Relaxed structures: P63/mmc Ta4AlC3(0001) on P63/mmc WS2(0001)

7 cells of Ta4AlC3(0001) on 7 of WS2(0001), with [4-510] along [5-4-10]; the film is strained by +1.6% and +1.6% in the plane and −1.3% along its normal. The learned potential PET-MAD placed the film on the substrate, for up to three pairs of terminations. DFT then relaxed up to 6 Å on each side of the interface, with the rest of the substrate held and the rest of the film rigid, and the same atoms of each slab alone.

The interface (7 Al, 21 C, 56 S, 28 Ta and 28 W atoms), relaxed in r2SCAN+rVV10:
140
Lattice="-1.5837 8.2292 0 -6.3348 -5.4861 0 0 0 48" pbc="T T F"
S -6.334 -1.83 7.17
S -3.166 -1.83 7.17
S -4.75 0.913 7.17
S -1.583 0.913 7.17
S -6.334 3.656 7.17
S -3.166 3.656 7.17
S -1.583 6.4 7.17
W -6.335 -3.659 8.732
W -4.752 -0.916 8.732
W -1.584 -0.916 8.732
W -6.335 1.827 8.732
W -3.168 1.827 8.732
W -4.752 4.57 8.732
W -1.584 4.57 8.732
S -6.335 -1.829 10.294
S -3.167 -1.829 10.294
S -4.751 0.914 10.294
S -1.584 0.914 10.294
S -6.335 3.657 10.294
S -3.167 3.657 10.294
S -1.584 6.4 10.294
S -6.335 -3.657 13.347
S -4.751 -0.914 13.347
S -1.584 -0.914 13.347
S -6.335 1.829 13.347
S -3.167 1.829 13.347
S -4.751 4.572 13.347
S -1.584 4.572 13.347
W -6.335 -1.829 14.909
W -3.167 -1.829 14.909
W -4.751 0.914 14.909
W -1.584 0.914 14.909
W -6.335 3.657 14.909
W -3.167 3.657 14.909
W -1.584 6.401 14.909
S -6.335 -3.657 16.47
S -4.751 -0.914 16.47
S -1.584 -0.914 16.47
S -6.335 1.829 16.47
S -3.167 1.829 16.47
S -4.751 4.572 16.47
S -1.584 4.572 16.47
S -6.335 -1.829 19.556
S -3.167 -1.829 19.556
S -4.751 0.914 19.556
S -1.584 0.914 19.556
S -6.335 3.657 19.556
S -3.167 3.657 19.556
S -1.584 6.401 19.556
W -6.335 -3.657 21.118
W -4.751 -0.914 21.118
W -1.584 -0.914 21.118
W -6.335 1.829 21.118
W -3.167 1.829 21.118
W -4.751 4.572 21.118
W -1.584 4.572 21.118
S -6.335 -1.829 22.68
S -3.167 -1.829 22.68
S -4.751 0.914 22.68
S -1.584 0.914 22.68
S -6.335 3.657 22.68
S -3.167 3.657 22.68
S -1.584 6.401 22.68
S -3.16 1.815 25.722
S -6.327 -3.689 25.769
S -4.772 -0.927 25.774
S -4.735 4.577 25.777
S -1.524 -0.935 25.864
S -6.367 1.769 25.859
S -1.605 4.616 25.866
W -6.358 -1.879 27.339
W -3.184 -1.803 27.34
W -4.695 0.912 27.33
W -1.61 0.941 27.337
W -6.3 3.645 27.336
W -3.181 3.591 27.337
W -1.583 6.392 27.525
S -6.301 -3.703 28.915
S -4.8 -0.934 28.909
S -4.739 4.606 28.908
S -1.698 -0.843 29.041
S -3.167 1.813 29.005
S -6.192 1.875 29.023
S -1.597 4.416 29.024
Ta -2.448 0.093 31.324
Ta -5.056 2.086 31.322
Ta -2.016 3.353 31.325
Ta -1.593 6.408 31.338
Ta -5.931 -4.123 31.371
Ta -5.376 -1.025 31.368
Ta -4.551 5.17 31.37
C -3.17 1.846 32.414
C -6.568 -2.435 32.507
C -3.593 -1.303 32.503
C -0.676 -0.128 32.51
C -6.121 0.663 32.511
C -5.682 3.782 32.507
C -2.715 4.993 32.517
Ta -4.75 -2.727 33.772
Ta -1.809 -1.552 33.775
Ta -4.293 0.414 33.763
Ta -1.362 1.577 33.763
Ta -6.786 2.367 33.776
Ta -3.836 3.532 33.764
Ta -0.907 4.716 33.777
C -5.889 -4.166 35.101
C -5.43 -1.027 35.1
C -2.494 0.144 35.096
C -4.979 2.106 35.095
C -2.037 3.278 35.095
C -4.528 5.232 35.099
C -1.587 6.414 35.103
Ta -6.561 -2.465 36.404
Ta -3.62 -1.289 36.404
Ta -0.679 -0.114 36.404
Ta -6.109 0.67 36.404
Ta -3.168 1.846 36.404
Ta -5.656 3.805 36.404
Ta -2.715 4.98 36.404
C -4.753 -2.727 37.679
C -1.812 -1.551 37.679
C -7.242 -0.767 37.679
C -4.301 0.408 37.679
C -1.359 1.584 37.679
C -6.789 2.368 37.679
C -3.848 3.543 37.679
Ta -5.887 -4.164 38.845
Ta -5.434 -1.029 38.845
Ta -2.493 0.147 38.845
Ta -4.982 2.106 38.845
Ta -2.041 3.281 38.845
Ta -4.529 5.241 38.845
Ta -1.588 6.416 38.845
Al -6.557 -2.459 41.015
Al -3.615 -1.283 41.015
Al -0.674 -0.108 41.015
Al -6.104 0.676 41.015
Al -3.163 1.852 41.015
Al -5.652 3.811 41.015
Al -2.711 4.987 41.015

The strained slab of P63/mmc Ta4AlC3(0001) alone (7 Al, 21 C and 28 Ta atoms), relaxed in r2SCAN+rVV10:
56
Lattice="-1.5837 8.2292 0 -6.3348 -5.4861 0 0 0 23.04" pbc="T T F"
Ta -5.878 -4.218 6.683
Ta -5.426 -1.083 6.683
Ta -2.484 0.093 6.683
Ta -4.973 2.052 6.683
Ta -2.032 3.228 6.683
Ta -4.521 5.187 6.683
Ta -1.579 6.363 6.683
C -6.556 -2.513 7.823
C -3.615 -1.337 7.823
C -0.674 -0.162 7.823
C -6.104 0.622 7.823
C -3.163 1.798 7.823
C -5.651 3.757 7.823
C -2.71 4.933 7.823
Ta -4.744 -2.774 9.111
Ta -7.232 -0.815 9.111
Ta -4.291 0.361 9.111
Ta -1.35 1.537 9.111
Ta -6.78 2.32 9.111
Ta -3.839 3.496 9.111
Ta -3.386 6.631 9.111
C -5.88 -4.205 10.439
C -5.428 -1.07 10.438
C -2.487 0.105 10.439
C -4.976 2.065 10.439
C -2.034 3.24 10.439
C -4.523 5.2 10.439
C -1.582 6.375 10.439
Ta -6.556 -2.499 11.74
Ta -3.615 -1.324 11.74
Ta -0.674 -0.148 11.74
Ta -6.104 0.636 11.74
Ta -3.163 1.811 11.74
Ta -5.651 3.77 11.74
Ta -2.71 4.946 11.74
C -4.748 -2.761 13.014
C -4.296 0.374 13.014
C -1.354 1.55 13.014
C -6.784 2.333 13.014
C -3.843 3.509 13.014
C -0.902 4.685 13.014
C -3.391 6.644 13.014
Ta -5.882 -4.198 14.18
Ta -5.43 -1.063 14.18
Ta -2.488 0.112 14.18
Ta -4.977 2.072 14.18
Ta -2.036 3.247 14.18
Ta -4.524 5.207 14.18
Ta -1.583 6.382 14.18
Al -6.552 -2.493 16.35
Al -3.611 -1.318 16.35
Al -0.669 -0.142 16.35
Al -6.099 0.642 16.35
Al -3.158 1.817 16.35
Al -5.647 3.777 16.35
Al -2.706 4.952 16.35

The interface (7 Al, 21 C, 56 S, 28 Ta and 28 W atoms), relaxed in r2SCAN+rVV10:
140
Lattice="-1.5837 8.2292 0 -6.3348 -5.4861 0 0 0 48" pbc="T T F"
S -6.334 -1.83 7.197
S -3.166 -1.83 7.197
S -4.75 0.913 7.197
S -1.583 0.913 7.197
S -6.334 3.656 7.197
S -3.166 3.656 7.197
S -1.583 6.4 7.197
W -6.335 -3.659 8.758
W -4.752 -0.916 8.758
W -1.584 -0.916 8.758
W -6.335 1.827 8.758
W -3.168 1.827 8.758
W -4.752 4.57 8.758
W -1.584 4.57 8.758
S -6.335 -1.829 10.321
S -3.167 -1.829 10.321
S -4.751 0.914 10.321
S -1.584 0.914 10.321
S -6.335 3.657 10.321
S -3.167 3.657 10.321
S -1.584 6.4 10.321
S -6.335 -3.657 13.373
S -4.751 -0.914 13.373
S -1.584 -0.914 13.373
S -6.335 1.829 13.373
S -3.167 1.829 13.373
S -4.751 4.572 13.373
S -1.584 4.572 13.373
W -6.335 -1.829 14.935
W -3.167 -1.829 14.935
W -4.751 0.914 14.935
W -1.584 0.914 14.935
W -6.335 3.657 14.935
W -3.167 3.657 14.935
W -1.584 6.401 14.935
S -6.335 -3.657 16.497
S -4.751 -0.914 16.497
S -1.584 -0.914 16.497
S -6.335 1.829 16.497
S -3.167 1.829 16.497
S -4.751 4.572 16.497
S -1.584 4.572 16.497
S -6.335 -1.829 19.583
S -3.167 -1.829 19.583
S -4.751 0.914 19.583
S -1.584 0.914 19.583
S -6.335 3.657 19.583
S -3.167 3.657 19.583
S -1.584 6.401 19.583
W -6.335 -3.657 21.145
W -4.751 -0.914 21.145
W -1.584 -0.914 21.145
W -6.335 1.829 21.145
W -3.167 1.829 21.145
W -4.751 4.572 21.145
W -1.584 4.572 21.145
S -6.335 -1.829 22.707
S -3.167 -1.829 22.707
S -4.751 0.914 22.707
S -1.584 0.914 22.707
S -6.335 3.657 22.707
S -3.167 3.657 22.707
S -1.584 6.401 22.707
S -6.349 -3.713 25.804
S -4.772 -0.952 25.818
S -1.598 -0.944 25.811
S -6.382 1.777 25.815
S -3.182 1.793 25.817
S -4.771 4.519 25.813
S -1.613 4.538 25.813
W -6.371 -1.887 27.358
W -3.163 -1.88 27.364
W -4.781 0.898 27.365
W -1.589 0.877 27.381
W -6.358 3.598 27.375
W -3.187 3.622 27.396
W -1.633 6.362 27.397
S -4.772 -0.953 28.927
S -6.315 -3.694 28.978
S -1.631 -0.947 29.004
S -6.359 1.767 28.996
S -3.236 1.821 29.007
S -1.597 4.466 29.005
S -4.721 4.562 29.026
Al -5.454 -4.029 31.301
Al -4.766 -0.898 31.316
Al -1.61 0.137 31.323
Al -7.193 1.343 31.316
Al -4.244 2.217 31.3
Al -1.333 3.537 31.319
Al -3.878 5.397 31.291
Ta -4.089 -2.555 33.429
Ta -6.553 -0.567 33.438
Ta -3.604 0.559 33.422
Ta -3.166 3.714 33.431
Ta -0.704 1.766 33.48
Ta -6.098 2.569 33.47
Ta -2.698 6.827 33.49
C -5.884 -2.288 34.642
C -2.941 -1.131 34.641
C -5.414 0.85 34.638
C -4.97 3.986 34.649
C -6.331 -5.426 34.658
C -2.508 2.013 34.651
C -2.028 5.135 34.656
Ta -5.206 -3.982 35.916
Ta -4.751 -0.853 35.901
Ta -1.812 0.321 35.913
Ta -7.234 1.109 35.919
Ta -4.294 2.278 35.905
Ta -1.356 3.466 35.906
Ta -3.849 5.412 35.905
C -4.072 -2.559 37.222
C -6.56 -0.599 37.222
C -3.619 0.576 37.222
C -0.678 1.752 37.222
C -6.108 2.536 37.222
C -3.167 3.711 37.222
C -2.714 6.846 37.222
Ta -6.335 -5.43 38.529
Ta -5.882 -2.295 38.529
Ta -2.941 -1.119 38.529
Ta -5.43 0.84 38.529
Ta -2.489 2.015 38.529
Ta -4.978 3.975 38.529
Ta -2.036 5.15 38.529
C -5.207 -3.994 39.798
C -4.755 -0.859 39.798
C -1.813 0.317 39.798
C -7.243 1.1 39.798
C -4.302 2.276 39.798
C -1.361 3.452 39.798
C -3.85 5.411 39.798
Ta -4.077 -2.558 40.973
Ta -6.565 -0.598 40.973
Ta -3.624 0.577 40.973
Ta -0.683 1.753 40.973
Ta -6.113 2.537 40.973
Ta -3.172 3.712 40.973
Ta -2.719 6.847 40.973

The strained slab of P63/mmc Ta4AlC3(0001) alone (7 Al, 21 C and 28 Ta atoms), relaxed in r2SCAN+rVV10:
56
Lattice="-1.5837 8.2292 0 -6.3348 -5.4861 0 0 0 23.04" pbc="T T F"
Al -5.228 -4.052 6.627
Al -4.775 -0.912 6.627
Al -1.838 0.262 6.627
Al -7.266 1.046 6.628
Al -4.326 2.224 6.628
Al -1.388 3.4 6.628
Al -3.876 5.355 6.627
Ta -4.092 -2.601 8.832
Ta -6.58 -0.642 8.832
Ta -3.639 0.534 8.833
Ta -0.698 1.709 8.831
Ta -6.128 2.493 8.833
Ta -3.187 3.669 8.833
Ta -2.735 6.803 8.832
C -5.902 -2.343 10.021
C -2.961 -1.167 10.021
C -0.02 0.009 10.021
C -5.45 0.792 10.021
C -2.508 1.968 10.021
C -4.997 3.927 10.022
C -2.056 5.103 10.021
Ta -5.222 -4.026 11.29
Ta -4.77 -0.891 11.29
Ta -1.829 0.284 11.29
Ta -7.259 1.068 11.29
Ta -4.317 2.243 11.29
Ta -1.376 3.419 11.29
Ta -3.865 5.379 11.29
C -4.093 -2.602 12.601
C -6.582 -0.643 12.601
C -3.641 0.533 12.601
C -0.7 1.709 12.601
C -6.13 2.492 12.601
C -3.188 3.668 12.601
C -2.736 6.803 12.601
Ta -5.904 -2.338 13.908
Ta -2.963 -1.163 13.908
Ta -0.022 0.013 13.908
Ta -5.452 0.796 13.908
Ta -2.51 1.972 13.908
Ta -4.999 3.931 13.908
Ta -2.058 5.107 13.908
C -5.229 -4.037 15.177
C -4.776 -0.902 15.177
C -1.835 0.273 15.177
C -7.265 1.057 15.177
C -4.324 2.233 15.177
C -1.383 3.408 15.177
C -3.871 5.367 15.177
Ta -4.098 -2.601 16.352
Ta -6.587 -0.642 16.352
Ta -3.646 0.534 16.352
Ta -0.705 1.71 16.352
Ta -6.135 2.493 16.352
Ta -3.193 3.669 16.352
Ta -2.741 6.804 16.352
